Relaxed surfaces of SrRh3O6 (P21/m)

Miller indices refer to the conventional cell with roughly a = 5.3 Å, b = 6.1 Å, c = 17.1 Å, beta = 95.9°. A slab's termination, or an adsorbate's site, needn't be the most stable one. Unless it was free, the lattice is the bulk crystal's, which may come from another functional.

A (10-2) slab (72 O, 36 Rh and 12 Sr atoms, net moment 2.6 μB), relaxed in r2SCAN with the first 58 atoms held:
120
Lattice="6.1436 0 0 0 19.2526 0 0 0 31.4175" pbc="T T F"
O 3.101 13.481 12.412
O 6.114 13.481 12.412
O 4.608 11.249 12.606
O 1.536 11.295 12.588
Rh 1.536 6.278 13.028
O 1.536 18.048 12.98
O 4.608 17.957 13.028
Rh 4.608 6.195 13.068
Rh 0 0 13.353
Rh 3.072 0 13.353
Rh 1.536 13.057 13.637
O 4.608 1.205 13.725
O 1.536 1.296 13.678
Rh 4.608 12.975 13.678
O 1.536 8.004 14.099
O 4.608 7.957 14.117
O 0.03 5.772 14.293
O 3.042 5.772 14.293
Sr 1.536 10.317 14.838
O 4.608 14.68 14.789
O 0.034 12.446 14.935
O 3.037 12.446 14.935
O 1.536 14.617 14.858
Rh 3.074 7.493 15.375
Rh 6.142 7.493 15.375
O 3.097 19.189 15.388
O 6.118 19.189 15.388
Sr 4.608 17.151 15.468
Rh 1.536 1.197 15.715
Rh 4.608 1.26 15.702
Sr 1.536 4.559 15.95
O 0.025 2.52 16.03
O 3.047 2.52 16.03
Rh 0.002 14.216 16.043
Rh 3.07 14.216 16.043
O 3.106 9.264 16.482
O 6.109 9.264 16.482
O 1.536 7.03 16.629
O 4.608 7.092 16.559
Sr 4.608 11.393 16.58
O 3.101 15.938 17.125
O 6.114 15.938 17.125
O 4.608 13.706 17.319
O 1.536 13.752 17.3
O 4.608 1.161 17.74
O 1.536 1.252 17.693
Rh 1.536 8.735 17.74
Rh 4.608 8.652 17.78
Rh 0 2.457 18.065
Rh 3.072 2.457 18.065
Rh 1.536 15.514 18.35
O 4.608 3.661 18.437
O 1.536 3.752 18.39
Rh 4.608 15.432 18.39
O 4.608 10.414 18.83
O 1.536 10.46 18.811
O 0.03 8.228 19.005
O 3.042 8.228 19.005
O 0 11.051 7.809
O 3.072 11.051 7.809
Rh 1.536 10.744 8.88
Rh 4.608 10.681 8.883
O 4.608 5.19 9.408
O 1.536 5.391 9.482
O 1.536 12.245 10.144
O 4.608 12.239 10.12
Sr 1.536 7.817 10.17
O 0.023 9.972 10.168
O 3.048 9.972 10.168
Rh 3.106 4.953 10.572
Rh 6.109 4.953 10.572
O 3.11 16.804 10.723
O 6.105 16.804 10.723
Sr 4.608 14.825 10.95
Rh 1.536 17.942 11.052
Rh 4.608 18.018 11.06
O 0.042 0.094 11.284
O 3.03 0.094 11.284
Rh 0.009 11.743 11.334
Rh 3.063 11.743 11.334
Sr 1.536 2.14 11.459
O 4.608 4.592 11.849
O 3.089 6.901 11.827
O 6.127 6.901 11.827
O 1.536 4.575 11.897
Sr 4.608 8.946 11.885
Sr 1.536 12.768 19.528
O 4.608 17.136 19.52
O 0.017 14.81 19.588
O 3.055 14.81 19.588
O 1.536 17.119 19.565
Sr 4.608 0.318 19.982
O 3.096 2.344 20.107
O 6.12 2.344 20.107
Rh 3.082 9.979 20.081
Rh 6.133 9.979 20.081
Rh 1.536 3.607 20.446
Rh 4.608 3.655 20.431
Sr 1.536 7.027 20.661
O 0.034 4.928 20.78
O 3.038 4.928 20.78
Rh 0.036 16.757 20.843
Rh 3.036 16.757 20.843
O 3.099 11.755 21.241
O 6.117 11.755 21.241
O 1.536 9.52 21.304
O 4.608 9.488 21.274
Sr 4.608 13.91 21.255
O 4.608 16.33 21.933
O 1.536 16.513 22.004
O 1.536 3.607 22.448
O 4.608 3.615 22.452
Rh 4.608 10.993 22.536
Rh 1.536 11.076 22.535
Rh 3.078 4.881 22.748
Rh 6.138 4.881 22.748
O 1.536 6.047 23.023
O 4.608 5.936 23.179
O 3.072 10.722 23.608
O 6.143 10.722 23.608

A (201) slab (96 O, 48 Rh and 16 Sr atoms, net moment 1.9 μB), relaxed in r2SCAN with the first 88 atoms held:
160
Lattice="6.1436 0 0 0 35.2522 0 0 0 29.6707" pbc="T T F"
Sr 4.608 6.318 11.982
Sr 1.536 0.333 12.093
Rh 1.536 14.954 12.246
Rh 4.608 15.01 12.278
Rh 0 32.608 12.262
Rh 3.072 32.608 12.262
Sr 4.608 29.631 12.43
Sr 1.536 23.646 12.541
O 4.608 9.96 12.847
O 1.536 9.867 12.857
O 3.101 27.621 12.852
O 6.114 27.621 12.852
O 1.536 4.132 13.019
O 4.608 4.086 13.002
O 3.106 21.764 13.06
O 6.109 21.764 13.06
O 4.608 33.255 13.344
O 0.025 15.728 13.364
O 3.047 15.728 13.364
O 1.536 33.354 13.369
Rh 0.002 8.776 13.47
Rh 3.07 8.776 13.47
Rh 4.608 26.399 13.455
Rh 1.536 26.487 13.48
Rh 3.074 2.9 13.627
Rh 6.142 2.9 13.627
Rh 4.608 20.441 13.617
Rh 1.536 20.53 13.642
O 4.608 13.574 13.728
O 3.097 31.2 13.733
O 6.118 31.2 13.733
O 1.536 13.674 13.753
O 0.034 25.165 14.037
O 3.037 25.165 14.037
O 4.608 7.544 14.078
O 1.536 7.591 14.095
O 4.608 1.81 14.24
O 0.03 19.307 14.245
O 3.042 19.307 14.245
O 1.536 1.717 14.25
Sr 4.608 23.283 14.556
Sr 1.536 17.298 14.667
Rh 0 14.321 14.835
Rh 3.072 14.321 14.835
Rh 1.536 31.919 14.819
Rh 4.608 31.975 14.851
Sr 4.608 11.344 15.004
Sr 1.536 5.359 15.115
O 3.101 9.334 15.426
O 6.114 9.334 15.426
O 1.536 26.832 15.431
O 4.608 26.925 15.421
O 3.106 3.477 15.634
O 6.109 3.477 15.634
O 1.536 21.098 15.593
O 4.608 21.051 15.576
O 4.608 14.968 15.918
O 1.536 15.067 15.943
O 0.025 32.693 15.938
O 3.047 32.693 15.938
Rh 4.608 8.112 16.028
Rh 0.002 25.742 16.044
Rh 3.07 25.742 16.044
Rh 1.536 8.2 16.054
Rh 1.536 2.242 16.216
Rh 4.608 2.154 16.191
Rh 3.074 19.865 16.2
Rh 6.142 19.865 16.2
O 3.097 12.913 16.307
O 6.118 12.913 16.307
O 4.608 30.539 16.301
O 1.536 30.639 16.327
O 0.034 6.878 16.61
O 3.037 6.878 16.61
O 4.608 24.509 16.652
O 1.536 24.556 16.669
O 0.03 1.02 16.819
O 3.042 1.02 16.819
O 1.536 18.682 16.824
O 4.608 18.775 16.813
Sr 4.608 4.995 17.13
Sr 1.536 34.263 17.241
Rh 1.536 13.632 17.393
Rh 4.608 13.687 17.425
Rh 0 31.286 17.409
Rh 3.072 31.286 17.409
Sr 4.608 28.309 17.577
Sr 1.536 22.324 17.688
O 1.536 10.934 7.65
O 4.608 11.132 7.793
Rh 3.074 10.041 8.325
Rh 6.142 10.041 8.325
O 4.608 14.94 8.707
O 1.536 15.113 8.679
O 1.536 8.798 8.914
O 4.608 8.822 8.921
Rh 0.006 15.604 9.708
Rh 3.066 15.604 9.708
Sr 4.608 12.646 9.766
Sr 1.536 6.593 9.952
O 3.099 10.579 10.232
O 6.117 10.579 10.232
O 1.536 28.013 10.273
O 4.608 28.189 10.396
O 3.099 4.828 10.593
O 6.116 4.828 10.593
O 1.536 16.343 10.777
O 4.608 16.347 10.784
Rh 4.608 9.389 10.86
Rh 1.536 9.45 10.889
Rh 3.074 27.105 10.93
Rh 6.142 27.105 10.93
Rh 1.536 3.649 11.115
Rh 4.608 3.557 11.081
O 3.109 14.245 11.137
O 6.107 14.245 11.137
O 1.536 32.284 11.181
O 4.608 31.884 11.275
O 0.038 8.175 11.457
O 3.034 8.175 11.457
O 1.536 25.859 11.499
O 4.608 25.88 11.5
O 0.039 2.314 11.656
O 3.033 2.314 11.656
O 3.108 26.252 18.017
O 6.107 26.252 18.017
O 1.536 2.762 18.168
O 4.608 2.783 18.175
O 3.107 20.45 18.232
O 6.108 20.45 18.232
O 0.027 14.257 18.471
O 3.044 14.257 18.471
O 1.536 32.022 18.515
O 4.608 32.016 18.494
Rh 4.608 24.943 18.556
Rh 1.536 25.047 18.597
Rh 0.001 1.536 18.741
Rh 3.07 1.536 18.741
Rh 1.536 19.215 18.798
Rh 4.608 19.155 18.768
O 3.104 29.875 18.894
O 6.111 29.875 18.894
O 0.023 23.768 19.096
O 3.049 23.768 19.096
O 1.536 0.45 19.27
O 0.021 17.993 19.348
O 3.051 17.993 19.348
O 4.608 0.632 19.4
Sr 1.536 15.941 19.522
Sr 4.608 21.98 19.764
Rh 1.536 30.704 19.987
Rh 4.608 30.764 20.002
O 1.536 19.654 20.773
O 4.608 19.703 20.78
O 0.013 31.22 20.998
O 3.059 31.22 20.998
Rh 0.002 18.399 21.279
Rh 3.07 18.399 21.279
O 1.536 17.224 21.673
O 4.608 17.458 21.891

A (20-1) slab (96 O, 48 Rh and 16 Sr atoms, net moment 6 μB), relaxed in r2SCAN with the first 94 atoms held:
160
Lattice="6.1436 0 0 0 34.1943 0 0 0 30.0862" pbc="T T F"
O 4.608 1.232 12.027
O 1.536 1.334 12.022
O 0.025 18.43 12.017
O 3.047 18.43 12.017
Sr 4.608 31.695 12.247
O 0.034 10.678 12.471
O 3.037 10.678 12.471
O 1.536 24.221 12.525
O 4.608 24.171 12.523
O 1.536 27.842 12.511
O 4.608 27.793 12.508
O 3.106 7.141 12.563
O 6.109 7.141 12.563
Sr 1.536 20.319 12.787
O 4.608 16.485 13.012
O 1.536 16.587 13.006
O 3.097 33.584 13.017
O 6.118 33.584 13.017
O 1.536 12.687 13.298
O 4.608 12.773 13.26
O 3.101 29.905 13.254
O 6.114 29.905 13.254
Rh 4.608 6.048 13.492
Rh 1.536 6.139 13.49
Sr 4.608 9.039 13.532
Rh 3.074 23.228 13.476
Rh 6.142 23.228 13.476
Rh 1.536 0.402 13.837
Rh 0 17.53 13.844
Rh 3.072 17.53 13.844
Rh 4.608 0.465 13.851
Rh 0.002 11.832 14.211
Rh 3.07 11.832 14.211
Sr 1.536 26.021 14.155
Rh 4.608 28.921 14.197
Rh 1.536 29.013 14.195
O 0.03 5.155 14.433
O 3.042 5.155 14.433
O 1.536 22.288 14.427
O 4.608 22.373 14.389
O 0.025 1.477 14.67
O 3.047 1.477 14.67
O 4.608 18.473 14.681
O 1.536 18.576 14.675
Sr 4.608 14.742 14.9
O 0.034 27.919 15.124
O 3.037 27.919 15.124
O 4.608 7.218 15.176
O 1.536 7.268 15.179
O 4.608 10.84 15.162
O 1.536 10.89 15.164
O 3.106 24.382 15.216
O 6.109 24.382 15.216
Sr 1.536 3.366 15.44
O 3.097 16.631 15.67
O 6.118 16.631 15.67
O 4.608 33.726 15.665
O 1.536 33.829 15.66
O 3.101 12.952 15.908
O 6.114 12.952 15.908
O 4.608 30.014 15.914
O 1.536 29.929 15.951
Rh 3.074 6.275 16.129
Rh 6.142 6.275 16.129
Rh 4.608 23.289 16.146
Rh 1.536 23.381 16.143
Sr 4.608 26.281 16.186
Rh 0 0.577 16.497
Rh 3.072 0.577 16.497
Rh 1.536 17.643 16.49
Rh 4.608 17.706 16.504
Sr 1.536 9.068 16.808
Rh 1.536 12.06 16.848
Rh 4.608 11.968 16.85
Rh 0.002 29.074 16.864
Rh 3.07 29.074 16.864
O 4.608 5.42 17.042
O 1.536 5.335 17.08
O 0.03 22.397 17.086
O 3.042 22.397 17.086
O 4.608 1.52 17.334
O 1.536 1.623 17.328
O 0.025 18.718 17.323
O 3.047 18.718 17.323
Sr 4.608 31.983 17.553
O 0.034 10.967 17.777
O 3.037 10.967 17.777
O 1.536 24.509 17.832
O 4.608 24.459 17.83
O 1.536 28.131 17.817
O 4.608 28.081 17.815
O 3.106 7.43 17.87
O 6.109 7.43 17.87
Sr 1.536 20.607 18.093
O 1.536 16.472 7.725
O 4.608 16.311 7.809
O 1.536 12.15 8.012
O 4.608 12.377 8.089
Rh 0.006 17.248 8.56
Rh 3.065 17.248 8.56
Rh 3.073 11.498 8.924
Rh 6.142 11.498 8.924
O 1.536 18.272 9.364
O 4.608 18.278 9.368
Sr 4.608 14.429 9.501
O 1.536 10.49 9.86
O 4.608 10.52 9.858
O 3.122 24.144 10.084
O 6.093 24.144 10.084
O 3.106 16.372 10.325
O 6.109 16.372 10.325
O 1.536 33.662 10.395
O 4.608 33.515 10.48
O 3.098 12.589 10.576
O 6.118 12.589 10.576
O 1.536 29.518 10.651
O 4.608 29.752 10.698
Rh 1.536 23.262 10.849
Sr 4.608 25.966 10.794
Rh 4.608 23.093 10.867
Rh 0.013 0.246 11.232
Rh 3.058 0.246 11.232
Rh 1.536 17.385 11.18
Rh 4.608 17.436 11.184
Sr 1.536 8.627 11.476
Rh 4.608 11.645 11.534
Rh 1.536 11.703 11.544
Rh 0.009 28.871 11.545
Rh 3.063 28.871 11.545
O 0.06 22.134 11.763
O 3.012 22.134 11.763
O 3.109 33.879 18.353
O 6.106 33.879 18.353
O 3.131 30.164 18.585
O 6.085 30.164 18.585
Rh 4.608 6.393 18.789
Rh 1.536 6.453 18.798
Rh 3.082 23.421 18.795
Rh 6.133 23.421 18.795
Sr 4.608 9.441 18.865
Rh 1.536 0.779 19.105
Rh 4.608 0.847 19.14
Sr 1.536 26.329 19.528
Rh 4.608 29.029 19.497
Rh 1.536 29.196 19.48
O 0.018 5.48 19.715
O 3.054 5.48 19.715
O 1.536 22.516 19.651
O 4.608 22.741 19.685
O 0.033 1.736 19.921
O 3.038 1.736 19.921
O 0.05 28.146 20.267
O 3.022 28.146 20.267
Sr 1.536 3.608 20.52
O 1.536 7.51 20.523
O 4.608 7.561 20.514
Rh 0.002 6.489 21.411
Rh 3.07 6.489 21.411
O 1.536 5.505 22.165
O 4.608 5.8 22.297

A (102) slab (72 O, 36 Rh and 12 Sr atoms, net moment 0.1 μB), relaxed in r2SCAN:
120
Lattice="6.1436 0 0 0 21.0745 0 0 0 28.2644" pbc="T T F"
Rh 4.608 19.599 8.139
O 4.608 6.087 8.431
O 4.608 17.61 8.411
O 1.536 6.095 8.61
Sr 4.608 8.485 8.577
O 3.081 13.021 8.577
O 6.134 13.021 8.577
Rh 3.073 4.843 8.712
Rh 6.143 4.843 8.712
Rh 1.536 11.821 8.75
O 1.536 17.283 8.674
O 0.009 10.424 8.775
O 3.063 10.424 8.775
Rh 4.608 11.813 8.764
O 1.536 3.602 9.039
O 4.608 3.598 8.956
Sr 4.608 14.974 9.001
O 0.082 19.692 8.991
O 2.99 19.692 8.991
Rh 0.059 17.846 9.761
Rh 3.013 17.846 9.761
O 1.536 11.487 10.672
O 4.608 11.498 10.696
O 3.113 16.02 10.674
O 6.102 16.02 10.674
Sr 1.536 20.804 10.728
Rh 0.012 10.192 10.837
Rh 3.06 10.192 10.837
Rh 4.608 3.122 10.911
O 0.033 1.8 11.038
O 3.038 1.8 11.038
Rh 1.536 3.188 10.984
O 3.101 4.522 11.034
O 6.114 4.522 11.034
O 4.608 8.831 10.967
O 1.536 8.884 11.016
O 4.608 18.119 10.972
Sr 1.536 6.425 11.114
O 1.536 18.178 11.091
Rh 1.536 16.319 11.943
Rh 4.608 16.396 11.981
O 4.608 14.541 12.826
O 4.608 2.855 12.938
Sr 4.608 5.335 12.893
O 3.103 9.996 12.876
O 6.112 9.996 12.876
O 1.536 14.593 12.89
O 1.536 2.878 12.978
Rh 4.608 8.642 13.007
Rh 3.078 1.532 13.067
Rh 6.137 1.532 13.067
O 0.036 7.291 13.113
O 3.035 7.291 13.113
Rh 1.536 8.714 13.068
O 1.536 0.201 13.223
O 4.608 0.281 13.233
O 0.031 16.681 13.249
O 3.04 16.681 13.249
Sr 4.608 11.994 13.26
Rh 0 14.843 14.127
Rh 3.072 14.843 14.127
O 1.536 8.33 15.022
O 4.608 8.411 15.032
O 3.103 13.006 15.006
O 6.112 13.006 15.006
Sr 1.536 17.692 14.995
O 3.108 1.32 15.142
O 6.107 1.32 15.142
Rh 0.006 7.079 15.188
Rh 3.066 7.079 15.188
Rh 1.536 21.043 15.248
Rh 4.608 20.972 15.186
O 4.608 5.734 15.276
O 1.536 5.756 15.317
Sr 1.536 3.276 15.361
O 1.536 15.144 15.427
O 4.608 15.092 15.364
O 0.031 19.69 15.379
O 3.04 19.69 15.379
Rh 1.536 13.291 16.275
Rh 4.608 13.367 16.312
Sr 4.608 2.186 17.141
O 0.029 4.089 17.221
O 3.042 4.089 17.221
O 3.105 6.812 17.217
O 6.11 6.812 17.217
O 4.608 11.509 17.164
O 4.608 20.801 17.239
Rh 4.608 5.424 17.271
Rh 1.536 5.489 17.343
O 1.536 11.566 17.282
O 1.536 20.854 17.288
Rh 3.084 19.494 17.417
Rh 6.132 19.494 17.417
Sr 4.608 8.882 17.527
O 0.042 13.666 17.582
O 3.03 13.666 17.582
O 1.536 18.187 17.559
O 4.608 18.199 17.582
Rh 3.131 11.84 18.494
Rh 6.085 11.84 18.494
O 4.608 5.009 19.216
O 1.536 5.013 19.298
O 3.154 9.994 19.265
O 6.061 9.994 19.265
Sr 1.536 14.711 19.255
Rh 0.001 3.768 19.543
Rh 3.071 3.768 19.543
Rh 1.536 17.873 19.491
Rh 4.608 17.864 19.505
O 3.081 19.261 19.48
O 6.134 19.261 19.48
O 4.608 2.516 19.645
O 4.608 12.405 19.58
Sr 1.536 0.126 19.678
O 0.01 16.664 19.678
O 3.062 16.664 19.678
O 1.536 2.524 19.824
O 1.536 12.075 19.844
Rh 1.536 10.087 20.116
